Relaxed surfaces of TaVO5 (Pnma)

Miller indices refer to the conventional cell with roughly a = 11.9 Å, b = 5.5 Å, c = 6.9 Å. A slab's termination, or an adsorbate's site, needn't be the most stable one. Unless it was free, the lattice is the bulk crystal's, which may come from another functional.

A (010) slab (40 O, 8 Ta and 8 V atoms), relaxed in r2SCAN+U with the first 22 atoms held:
56
Lattice="6.9749 0 0 0 11.8959 0 0 0 26.0023" pbc="T T F"
Ta 2.39 0.697 10.364
O 3.297 2.433 10.364
V 3.696 4.111 10.364
O 2.251 5.032 10.364
Ta 1.097 6.645 10.364
O 0.191 8.381 10.364
V 6.766 10.059 10.364
O 1.236 10.98 10.364
O 4.59 4.477 11.75
O 5.872 10.425 11.75
O 3.487 0 11.752
O 1.103 1.471 11.754
O 0 5.948 11.752
O 2.385 7.419 11.754
O 5.739 0.916 13.14
V 0.208 1.837 13.14
O 6.784 3.515 13.14
Ta 5.878 5.251 13.14
O 4.724 6.864 13.14
V 3.279 7.785 13.14
O 3.678 9.463 13.14
Ta 4.585 11.199 13.14
O 4.057 11.309 5.994
O 2.31 7.712 6.313
O 1.22 1.327 6.482
O 4.692 6.418 7.016
O 6.633 3.587 7.121
V 3.331 7.652 7.511
O 5.823 0.763 7.635
V 0.228 1.816 7.597
Ta 4.533 11.156 7.638
Ta 5.805 5.12 7.761
O 4.013 9.207 7.794
O 3.299 0.056 8.857
O 4.572 4.333 8.884
O 6.928 5.933 8.936
O 2.4 7.184 8.943
O 6.009 10.37 8.925
O 1.052 1.65 9.128
O 4.538 4.295 14.374
O 3.444 0.015 14.57
O 1.086 1.613 14.617
O 6.787 5.891 14.646
O 2.524 7.474 14.58
O 5.888 10.656 14.559
Ta 2.317 0.826 15.743
O 0.524 8.635 15.708
V 3.715 4.131 15.907
O 2.336 5.184 15.871
Ta 1.047 6.687 15.866
V 6.818 10.19 15.991
O 3.145 2.36 16.383
O 1.204 11.425 16.487
O 4.711 4.617 17.02
O 5.796 10.133 17.189
O 0.569 6.533 17.51

A (010) slab with H added as an adsorbate (1 H, 40 O, 8 Ta and 8 V atoms, net moment 1 μB), relaxed in r2SCAN+U with the first 17 atoms held:
57
Lattice="6.9749 0 0 0 11.8959 0 0 0 26.0023" pbc="T T F"
O 4.057 11.309 5.993
O 2.31 7.712 6.312
O 1.22 1.327 6.481
O 4.692 6.418 7.015
O 6.633 3.587 7.12
V 3.331 7.652 7.511
O 5.823 0.763 7.634
V 0.228 1.816 7.596
Ta 4.533 11.156 7.638
Ta 5.805 5.12 7.76
O 4.013 9.207 7.793
O 3.299 0.056 8.857
O 4.572 4.333 8.883
O 6.928 5.933 8.935
O 2.4 7.184 8.943
O 6.009 10.37 8.925
O 1.052 1.65 9.127
Ta 2.316 0.694 10.306
O 2.161 4.864 10.337
O 0.195 8.336 10.333
V 6.819 10.016 10.315
V 3.635 4.053 10.375
Ta 1.179 6.653 10.392
O 1.292 10.923 10.367
O 3.373 2.395 10.487
O 3.468 0.016 11.718
O 4.531 4.594 11.682
O 6.949 5.956 11.745
O 5.887 10.486 11.688
O 1.056 1.439 11.754
O 2.339 7.324 11.773
O 5.582 1.142 12.984
V 0.071 1.961 12.99
O 6.815 3.618 12.961
Ta 4.667 11.214 13.018
Ta 5.764 5.341 13.128
O 4.785 6.958 13.134
V 3.289 7.868 13.143
O 3.759 9.552 13.143
O 4.513 4.355 14.392
O 3.469 0.061 14.475
O 0.947 1.62 14.498
O 6.018 10.782 14.47
O 2.435 7.546 14.649
O 6.802 5.941 14.661
Ta 2.253 0.858 15.544
Ta 1.1 6.757 15.733
O 0.312 8.594 15.81
V 3.648 4.12 15.894
O 2.247 5.174 15.875
V 6.798 10.27 15.943
O 3.078 2.374 16.27
O 1.25 11.402 16.374
O 4.606 4.574 17.059
O 5.744 10.391 17.116
O 0.873 6.684 17.618
H 0.407 7.345 18.133

A (010) slab with H added as an adsorbate (1 H, 40 O, 8 Ta and 8 V atoms, net moment 1 μB), relaxed in r2SCAN+U with the first 17 atoms held:
57
Lattice="6.9749 0 0 0 11.8959 0 0 0 26.0023" pbc="T T F"
O 4.057 11.309 5.993
O 2.31 7.712 6.312
O 1.22 1.327 6.481
O 4.692 6.418 7.015
O 6.633 3.587 7.12
V 3.331 7.652 7.511
O 5.823 0.763 7.634
V 0.228 1.816 7.596
Ta 4.533 11.156 7.638
Ta 5.805 5.12 7.76
O 4.013 9.207 7.793
O 3.299 0.056 8.857
O 4.572 4.333 8.883
O 6.928 5.933 8.935
O 2.4 7.184 8.943
O 6.009 10.37 8.925
O 1.052 1.65 9.127
Ta 2.327 0.704 10.311
O 2.144 4.867 10.322
O 0.231 8.365 10.328
V 6.788 10.028 10.336
V 3.623 4.069 10.374
Ta 1.145 6.65 10.388
O 1.237 10.978 10.425
O 3.387 2.401 10.497
O 3.462 0.006 11.745
O 1.086 1.513 11.74
O 4.473 4.646 11.685
O 6.923 5.966 11.679
O 2.389 7.379 11.738
O 5.795 10.401 11.702
O 6.678 3.609 12.885
O 5.647 1.043 12.982
V 0.067 1.976 12.962
O 4.827 7.072 13.055
V 3.295 7.855 13.122
Ta 4.635 11.184 13.064
Ta 5.74 5.358 13.156
O 3.599 9.573 13.224
O 3.533 0.184 14.511
O 0.983 1.737 14.456
O 4.514 4.606 14.457
O 0.017 5.942 14.461
O 2.526 7.395 14.485
O 6.009 10.667 14.487
Ta 2.278 0.998 15.54
Ta 0.942 6.701 15.907
O 0.643 8.649 15.876
V 6.91 10.27 15.942
V 3.717 4.29 16.061
O 3.006 2.54 16.287
O 2.39 5.449 16.281
O 1.258 11.533 16.332
O 5.066 4.377 17.129
O 5.887 10.323 17.136
O 6.831 6.264 17.215
H 5.692 5.156 17.282

A (010) slab with H added as an adsorbate (1 H, 40 O, 8 Ta and 8 V atoms, net moment 1 μB), relaxed in r2SCAN+U with the first 17 atoms held:
57
Lattice="6.9749 0 0 0 11.8959 0 0 0 26.0023" pbc="T T F"
O 4.057 11.309 5.993
O 2.31 7.712 6.312
O 1.22 1.327 6.481
O 4.692 6.418 7.015
O 6.633 3.587 7.12
V 3.331 7.652 7.511
O 5.823 0.763 7.634
V 0.228 1.816 7.596
Ta 4.533 11.156 7.638
Ta 5.805 5.12 7.76
O 4.013 9.207 7.793
O 3.299 0.056 8.857
O 4.572 4.333 8.883
O 6.928 5.933 8.935
O 2.4 7.184 8.943
O 6.009 10.37 8.925
O 1.052 1.65 9.127
Ta 2.325 0.689 10.309
O 2.172 4.892 10.347
O 0.218 8.338 10.334
V 6.806 10.018 10.324
V 3.634 4.053 10.372
Ta 1.153 6.644 10.387
O 1.262 10.935 10.374
O 3.361 2.396 10.486
O 4.543 4.574 11.656
O 6.973 5.924 11.716
O 5.868 10.451 11.71
O 3.467 11.884 11.675
O 1.073 1.441 11.782
O 2.309 7.354 11.858
O 4.847 7.029 12.847
O 5.555 1.137 12.911
O 6.807 3.637 12.947
V 0.042 1.964 12.971
Ta 4.659 11.216 13.034
V 3.383 7.843 13.107
O 3.674 9.531 13.09
Ta 5.781 5.321 13.15
O 4.471 4.425 14.331
O 3.371 0.113 14.37
O 0.815 1.625 14.521
O 5.846 10.807 14.522
O 6.719 6.017 14.614
O 2.891 7.418 14.66
O 0.672 8.723 14.94
Ta 2.202 0.892 15.502
Ta 1.16 6.886 15.578
V 0.003 10.126 15.737
V 3.562 4.166 15.837
O 2.152 5.159 15.761
O 3.042 2.408 16.212
O 1.275 11.401 16.327
O 4.474 4.656 17.021
O 0.79 7.221 17.241
O 6.152 9.585 17.183
H 6.565 8.77 17.544

A (010) slab with H added as an adsorbate (1 H, 40 O, 8 Ta and 8 V atoms, net moment 1 μB), relaxed in r2SCAN+U with the first 17 atoms held:
57
Lattice="6.9749 0 0 0 11.8959 0 0 0 26.0023" pbc="T T F"
O 4.057 11.309 5.993
O 2.31 7.712 6.312
O 1.22 1.327 6.481
O 4.692 6.418 7.015
O 6.633 3.587 7.12
V 3.331 7.652 7.511
O 5.823 0.763 7.634
V 0.228 1.816 7.596
Ta 4.533 11.156 7.638
Ta 5.805 5.12 7.76
O 4.013 9.207 7.793
O 3.299 0.056 8.857
O 4.572 4.333 8.883
O 6.928 5.933 8.935
O 2.4 7.184 8.943
O 6.009 10.37 8.925
O 1.052 1.65 9.127
Ta 2.298 0.687 10.31
O 0.195 8.325 10.337
V 6.8 10.014 10.326
V 3.673 4.029 10.392
O 2.231 4.916 10.415
Ta 1.169 6.657 10.385
O 1.269 10.914 10.355
O 3.378 2.377 10.466
O 4.651 4.463 11.664
O 5.882 10.48 11.708
O 3.448 11.843 11.7
O 1.107 1.433 11.754
O 0.024 5.94 11.753
O 2.312 7.432 11.811
O 4.738 6.885 12.919
O 5.453 1.15 13.029
V 0.044 1.892 12.973
Ta 4.654 11.258 13.027
V 3.363 7.81 13.121
O 3.79 9.456 13.141
O 0.016 3.692 13.209
Ta 5.877 5.217 13.154
O 4.497 4.218 14.303
O 0.971 1.573 14.53
H 1.345 4.33 14.522
O 5.984 10.852 14.493
O 3.359 11.788 14.476
O 2.697 7.378 14.645
O 6.58 6.049 14.689
O 1.869 4.806 15.199
Ta 2.225 0.79 15.566
Ta 1.062 6.888 15.628
O 0.39 8.691 15.635
V 3.475 4.027 15.669
V 6.759 10.311 15.953
O 3.155 2.314 16.222
O 1.169 11.428 16.474
O 4.052 4.885 16.843
O 5.67 10.286 17.09
O 1.232 6.532 17.298

A (010) slab with H added as an adsorbate (1 H, 40 O, 8 Ta and 8 V atoms, net moment 1 μB), relaxed in r2SCAN+U with the first 17 atoms held:
57
Lattice="6.9749 0 0 0 11.8959 0 0 0 26.0023" pbc="T T F"
O 4.057 11.309 5.993
O 2.31 7.712 6.312
O 1.22 1.327 6.481
O 4.692 6.418 7.015
O 6.633 3.587 7.12
V 3.331 7.652 7.511
O 5.823 0.763 7.634
V 0.228 1.816 7.596
Ta 4.533 11.156 7.638
Ta 5.805 5.12 7.76
O 4.013 9.207 7.793
O 3.299 0.056 8.857
O 4.572 4.333 8.883
O 6.928 5.933 8.935
O 2.4 7.184 8.943
O 6.009 10.37 8.925
O 1.052 1.65 9.127
Ta 2.313 0.694 10.296
V 6.828 10.034 10.312
O 1.322 10.901 10.337
V 3.663 4.052 10.385
O 2.232 4.947 10.44
Ta 1.121 6.644 10.414
O 0.179 8.348 10.362
O 3.327 2.4 10.479
O 4.657 4.483 11.63
O 3.465 0.044 11.734
O 0.013 5.953 11.747
O 5.921 10.581 11.675
O 1.009 1.369 11.757
O 2.318 7.459 11.83
O 5.554 1.218 13.024
V 0.098 1.953 13.012
O 0.03 3.642 12.979
O 4.727 6.874 12.978
O 3.846 9.52 13.045
Ta 4.691 11.27 13.015
V 3.371 7.871 13.102
Ta 5.771 5.209 13.244
H 2.076 4.803 14.182
O 4.575 4.236 14.297
O 6.041 10.838 14.437
O 0.983 1.563 14.491
O 3.469 11.838 14.505
O 2.686 7.609 14.635
O 6.683 5.978 14.681
O 2.13 4.999 15.127
Ta 2.251 0.762 15.578
Ta 1.143 6.848 15.637
O 0.336 8.625 15.689
V 3.623 4.015 15.918
V 6.767 10.271 15.925
O 3.065 2.217 16.371
O 1.199 11.371 16.437
O 4.396 4.868 16.983
O 5.656 10.322 17.038
O 1.348 6.476 17.299

A (010) slab with H added as an adsorbate (1 H, 40 O, 8 Ta and 8 V atoms, net moment 1 μB), relaxed in r2SCAN+U with the first 17 atoms held:
57
Lattice="6.9749 0 0 0 11.8959 0 0 0 26.0023" pbc="T T F"
O 4.057 11.309 5.993
O 2.31 7.712 6.312
O 1.22 1.327 6.481
O 4.692 6.418 7.015
O 6.633 3.587 7.12
V 3.331 7.652 7.511
O 5.823 0.763 7.634
V 0.228 1.816 7.596
Ta 4.533 11.156 7.638
Ta 5.805 5.12 7.76
O 4.013 9.207 7.793
O 3.299 0.056 8.857
O 4.572 4.333 8.883
O 6.928 5.933 8.935
O 2.4 7.184 8.943
O 6.009 10.37 8.925
O 1.052 1.65 9.127
Ta 2.31 0.696 10.314
O 0.219 8.339 10.335
V 6.804 10.024 10.327
V 3.64 4.053 10.382
O 2.165 4.875 10.355
Ta 1.161 6.656 10.379
O 1.269 10.932 10.36
O 3.399 2.393 10.484
O 1.119 1.439 11.742
O 4.55 4.588 11.677
O 6.957 5.985 11.749
O 5.881 10.479 11.708
O 3.461 11.854 11.709
O 2.377 7.36 11.769
V 0.046 1.88 12.96
Ta 4.649 11.239 13.04
O 5.477 1.097 13.079
O 6.816 3.65 13.054
Ta 5.832 5.226 13.134
O 4.743 6.951 13.101
V 3.322 7.826 13.129
O 3.719 9.474 13.099
O 4.499 4.388 14.405
O 0.986 1.595 14.5
O 5.99 10.709 14.495
O 3.404 11.823 14.505
O 2.511 7.504 14.606
O 6.775 6.024 14.655
Ta 2.238 0.841 15.558
Ta 1.092 6.756 15.735
O 0.463 8.615 15.806
V 3.638 4.121 15.899
O 2.235 5.193 15.891
V 6.809 10.256 15.96
O 3.119 2.371 16.236
O 1.186 11.439 16.431
O 4.589 4.567 17.072
O 5.749 10.269 17.133
O 0.708 6.602 17.583
H 0.196 7.239 18.09

A (010) slab with H added as an adsorbate (1 H, 40 O, 8 Ta and 8 V atoms, net moment 1 μB), relaxed in r2SCAN+U with the first 17 atoms held:
57
Lattice="6.9749 0 0 0 11.8959 0 0 0 26.0023" pbc="T T F"
O 4.057 11.309 5.993
O 2.31 7.712 6.312
O 1.22 1.327 6.481
O 4.692 6.418 7.015
O 6.633 3.587 7.12
V 3.331 7.652 7.511
O 5.823 0.763 7.634
V 0.228 1.816 7.596
Ta 4.533 11.156 7.638
Ta 5.805 5.12 7.76
O 4.013 9.207 7.793
O 3.299 0.056 8.857
O 4.572 4.333 8.883
O 6.928 5.933 8.935
O 2.4 7.184 8.943
O 6.009 10.37 8.925
O 1.052 1.65 9.127
Ta 2.308 0.685 10.302
O 0.186 8.328 10.331
V 6.822 10.015 10.313
O 1.309 10.903 10.35
V 3.644 4.047 10.382
O 2.184 4.891 10.374
Ta 1.182 6.662 10.395
O 3.346 2.395 10.49
O 3.475 0.009 11.712
O 4.554 4.537 11.694
O 6.94 5.944 11.745
O 5.909 10.503 11.686
O 1.034 1.378 11.759
O 2.318 7.374 11.776
O 6.834 3.583 12.947
O 5.574 1.117 13.019
V 0.066 1.921 13
Ta 4.643 11.179 13.013
Ta 5.792 5.305 13.133
O 3.748 9.522 13.081
O 4.738 6.868 13.168
V 3.269 7.828 13.184
O 4.573 4.299 14.436
O 3.463 0.022 14.486
O 0.956 1.598 14.507
O 6.002 10.727 14.473
O 6.868 5.92 14.641
O 2.558 7.522 14.752
Ta 2.254 0.827 15.553
Ta 1.135 6.716 15.756
O 0.369 8.548 15.774
V 3.688 4.078 15.921
O 2.292 5.15 15.911
V 6.81 10.218 15.926
O 3.093 2.338 16.277
O 1.242 11.367 16.371
O 4.64 4.508 17.1
O 5.768 10.294 17.112
O 0.811 6.609 17.622
H 0.275 7.226 18.126

A (010) slab with H added as an adsorbate (1 H, 40 O, 8 Ta and 8 V atoms, net moment 1 μB), relaxed in r2SCAN+U with the first 17 atoms held:
57
Lattice="6.9749 0 0 0 11.8959 0 0 0 26.0023" pbc="T T F"
O 4.057 11.309 5.993
O 2.31 7.712 6.312
O 1.22 1.327 6.481
O 4.692 6.418 7.015
O 6.633 3.587 7.12
V 3.331 7.652 7.511
O 5.823 0.763 7.634
V 0.228 1.816 7.596
Ta 4.533 11.156 7.638
Ta 5.805 5.12 7.76
O 4.013 9.207 7.793
O 3.299 0.056 8.857
O 4.572 4.333 8.883
O 6.928 5.933 8.935
O 2.4 7.184 8.943
O 6.009 10.37 8.925
O 1.052 1.65 9.127
Ta 2.327 0.723 10.297
O 0.218 8.348 10.339
V 6.816 10.019 10.322
V 3.623 4.017 10.396
O 2.161 4.952 10.423
Ta 1.17 6.622 10.352
O 1.269 10.932 10.391
O 3.395 2.307 10.539
O 0.995 1.444 11.734
O 5.85 10.465 11.704
O 4.636 4.497 11.753
O 6.969 6.007 11.791
O 2.381 7.45 11.766
O 3.417 11.853 11.779
O 5.563 1.118 13.025
V 0.069 1.93 13.009
Ta 4.656 11.205 13.021
O 6.871 3.606 13.064
Ta 5.761 5.263 13.068
O 4.719 6.927 13.128
V 3.286 7.841 13.141
O 3.729 9.499 13.2
O 0.999 1.522 14.457
O 4.529 4.37 14.481
O 6.048 10.737 14.479
O 3.523 0.001 14.561
O 2.449 7.474 14.566
O 6.79 5.958 14.659
Ta 2.286 0.838 15.574
Ta 1.041 6.718 15.762
O 0.472 8.606 15.786
V 6.846 10.252 15.94
V 3.669 4.144 15.96
O 2.287 5.258 15.988
O 3.058 2.397 16.268
O 1.251 11.421 16.423
O 4.638 4.522 17.145
O 5.781 10.283 17.11
O 0.499 6.558 17.568
H 6.888 7.138 18.061

A (010) slab with H added as an adsorbate (1 H, 40 O, 8 Ta and 8 V atoms, net moment 1 μB), relaxed in r2SCAN+U with the first 17 atoms held:
57
Lattice="6.9749 0 0 0 11.8959 0 0 0 26.0023" pbc="T T F"
O 4.057 11.309 5.993
O 2.31 7.712 6.312
O 1.22 1.327 6.481
O 4.692 6.418 7.015
O 6.633 3.587 7.12
V 3.331 7.652 7.511
O 5.823 0.763 7.634
V 0.228 1.816 7.596
Ta 4.533 11.156 7.638
Ta 5.805 5.12 7.76
O 4.013 9.207 7.793
O 3.299 0.056 8.857
O 4.572 4.333 8.883
O 6.928 5.933 8.935
O 2.4 7.184 8.943
O 6.009 10.37 8.925
O 1.052 1.65 9.127
Ta 2.313 0.704 10.317
O 0.232 8.341 10.323
V 6.792 10.019 10.332
V 3.648 4.053 10.384
O 2.17 4.872 10.356
Ta 1.163 6.651 10.38
O 1.233 10.969 10.411
O 3.427 2.391 10.469
O 1.164 1.542 11.73
O 4.555 4.597 11.68
O 5.835 10.416 11.706
O 3.449 11.858 11.716
O 6.971 5.974 11.753
O 2.379 7.372 11.764
V 0.061 1.904 12.945
O 5.522 1.07 13.01
O 4.782 7.005 13.038
Ta 4.644 11.234 13.043
O 6.778 3.661 13.114
Ta 5.82 5.251 13.143
V 3.33 7.832 13.121
O 3.669 9.497 13.146
O 4.457 4.472 14.415
O 1.001 1.608 14.484
O 5.984 10.726 14.498
O 3.436 11.875 14.511
O 2.563 7.421 14.597
O 6.765 6.058 14.66
Ta 2.25 0.875 15.556
Ta 1.096 6.771 15.733
O 0.548 8.659 15.723
V 3.625 4.156 15.92
V 6.849 10.269 15.938
O 2.198 5.194 15.965
O 3.125 2.403 16.244
O 1.205 11.466 16.423
O 4.588 4.595 17.084
O 5.82 10.208 17.136
O 0.655 6.698 17.572
H 0.14 7.358 18.046

A (010) slab with H added as an adsorbate (1 H, 40 O, 8 Ta and 8 V atoms, net moment 1 μB), relaxed in r2SCAN+U with the first 17 atoms held:
57
Lattice="6.9749 0 0 0 11.8959 0 0 0 26.0023" pbc="T T F"
O 4.057 11.309 5.993
O 2.31 7.712 6.312
O 1.22 1.327 6.481
O 4.692 6.418 7.015
O 6.633 3.587 7.12
V 3.331 7.652 7.511
O 5.823 0.763 7.634
V 0.228 1.816 7.596
Ta 4.533 11.156 7.638
Ta 5.805 5.12 7.76
O 4.013 9.207 7.793
O 3.299 0.056 8.857
O 4.572 4.333 8.883
O 6.928 5.933 8.935
O 2.4 7.184 8.943
O 6.009 10.37 8.925
O 1.052 1.65 9.127
Ta 2.313 0.704 10.317
O 0.235 8.342 10.323
V 6.788 10.017 10.334
V 3.647 4.052 10.382
O 2.168 4.868 10.351
Ta 1.166 6.651 10.378
O 1.224 10.975 10.419
O 3.43 2.39 10.467
O 1.17 1.561 11.727
O 4.549 4.599 11.681
O 5.821 10.403 11.704
O 3.445 11.857 11.719
O 6.973 5.971 11.751
O 2.382 7.373 11.759
V 0.06 1.911 12.939
O 5.529 1.06 13.001
O 4.793 7.023 13.024
Ta 4.641 11.231 13.044
O 6.758 3.665 13.123
Ta 5.816 5.261 13.138
V 3.332 7.832 13.118
O 3.653 9.501 13.162
O 4.434 4.501 14.414
O 1 1.616 14.478
O 5.98 10.724 14.499
O 3.437 11.889 14.51
O 2.572 7.395 14.586
O 6.769 6.066 14.654
Ta 2.25 0.889 15.552
Ta 1.093 6.778 15.734
O 0.595 8.681 15.683
V 3.627 4.175 15.927
V 6.864 10.269 15.928
O 2.198 5.216 16.011
O 3.123 2.422 16.237
O 1.204 11.481 16.422
O 4.612 4.596 17.08
O 5.846 10.166 17.136
O 0.587 6.748 17.556
H 0.101 7.439 18.015

A (010) slab with H added as an adsorbate (1 H, 40 O, 8 Ta and 8 V atoms, net moment 1 μB), relaxed in r2SCAN+U with the first 17 atoms held:
57
Lattice="6.9749 0 0 0 11.8959 0 0 0 26.0023" pbc="T T F"
O 4.057 11.309 5.993
O 2.31 7.712 6.312
O 1.22 1.327 6.481
O 4.692 6.418 7.015
O 6.633 3.587 7.12
V 3.331 7.652 7.511
O 5.823 0.763 7.634
V 0.228 1.816 7.596
Ta 4.533 11.156 7.638
Ta 5.805 5.12 7.76
O 4.013 9.207 7.793
O 3.299 0.056 8.857
O 4.572 4.333 8.883
O 6.928 5.933 8.935
O 2.4 7.184 8.943
O 6.009 10.37 8.925
O 1.052 1.65 9.127
Ta 2.342 0.744 10.293
O 0.259 8.378 10.315
V 6.798 10.031 10.334
V 3.578 4.037 10.378
O 2.086 4.919 10.439
Ta 1.166 6.632 10.352
O 3.465 2.316 10.48
O 1.209 11.011 10.456
O 1.096 1.595 11.742
O 4.538 4.709 11.718
O 2.421 7.443 11.732
O 5.778 10.369 11.708
O 6.954 6.072 11.805
O 3.419 11.867 11.761
O 5.63 1.065 12.912
V 0.067 1.984 12.97
O 6.729 3.639 13.024
Ta 5.704 5.345 13.047
Ta 4.635 11.2 13.019
V 3.258 7.874 13.141
O 4.746 7.056 13.193
O 3.612 9.556 13.253
O 3.516 0.126 14.511
O 0.95 1.622 14.461
O 4.429 4.462 14.462
O 2.387 7.431 14.513
O 5.999 10.753 14.489
O 6.757 5.954 14.672
Ta 2.263 0.918 15.542
Ta 0.99 6.735 15.774
O 0.502 8.655 15.754
V 6.855 10.283 15.929
V 3.639 4.208 15.969
O 2.254 5.321 16.084
O 3.029 2.46 16.273
O 1.258 11.469 16.376
O 4.66 4.556 17.117
O 5.829 10.291 17.133
O 0.351 6.636 17.548
H 6.776 7.238 18.052

A (010) slab (40 O, 8 Ta and 8 V atoms), relaxed in r2SCAN+U with the first 17 atoms held:
56
Lattice="6.9749 0 0 0 11.8959 0 0 0 26.0023" pbc="T T F"
O 4.057 11.309 5.993
O 2.31 7.712 6.312
O 1.22 1.327 6.481
O 4.692 6.418 7.015
O 6.633 3.587 7.12
V 3.331 7.652 7.511
O 5.823 0.763 7.634
V 0.228 1.816 7.596
Ta 4.533 11.156 7.638
Ta 5.805 5.12 7.76
O 4.013 9.207 7.793
O 3.299 0.056 8.857
O 4.572 4.333 8.883
O 6.928 5.933 8.935
O 2.4 7.184 8.943
O 6.009 10.37 8.925
O 1.052 1.65 9.127
Ta 2.318 0.691 10.302
O 0.202 8.337 10.342
V 6.819 10.022 10.316
O 1.293 10.912 10.347
V 3.647 4.051 10.38
O 2.195 4.915 10.383
Ta 1.149 6.646 10.398
O 3.344 2.394 10.493
O 4.591 4.543 11.641
O 0.006 5.944 11.741
O 5.891 10.505 11.687
O 3.461 11.893 11.698
O 1.029 1.373 11.765
O 2.314 7.401 11.848
O 5.527 1.179 12.945
O 6.896 3.62 12.912
V 0.05 1.944 12.975
O 4.781 6.926 12.953
Ta 4.667 11.231 13.019
V 3.364 7.841 13.13
O 3.765 9.513 13.088
Ta 5.812 5.271 13.187
O 4.565 4.249 14.294
O 3.396 0.022 14.426
O 0.874 1.59 14.498
O 5.962 10.855 14.459
O 6.689 5.96 14.675
O 2.762 7.514 14.662
O 0.506 8.666 15.394
Ta 2.21 0.834 15.525
O 2.186 5.061 15.487
Ta 1.151 6.784 15.676
V 3.571 4.089 15.766
V 6.854 10.212 15.847
O 3.051 2.343 16.225
O 1.228 11.395 16.384
O 4.399 4.69 16.957
O 5.835 10.055 17.034
O 1.007 6.748 17.383
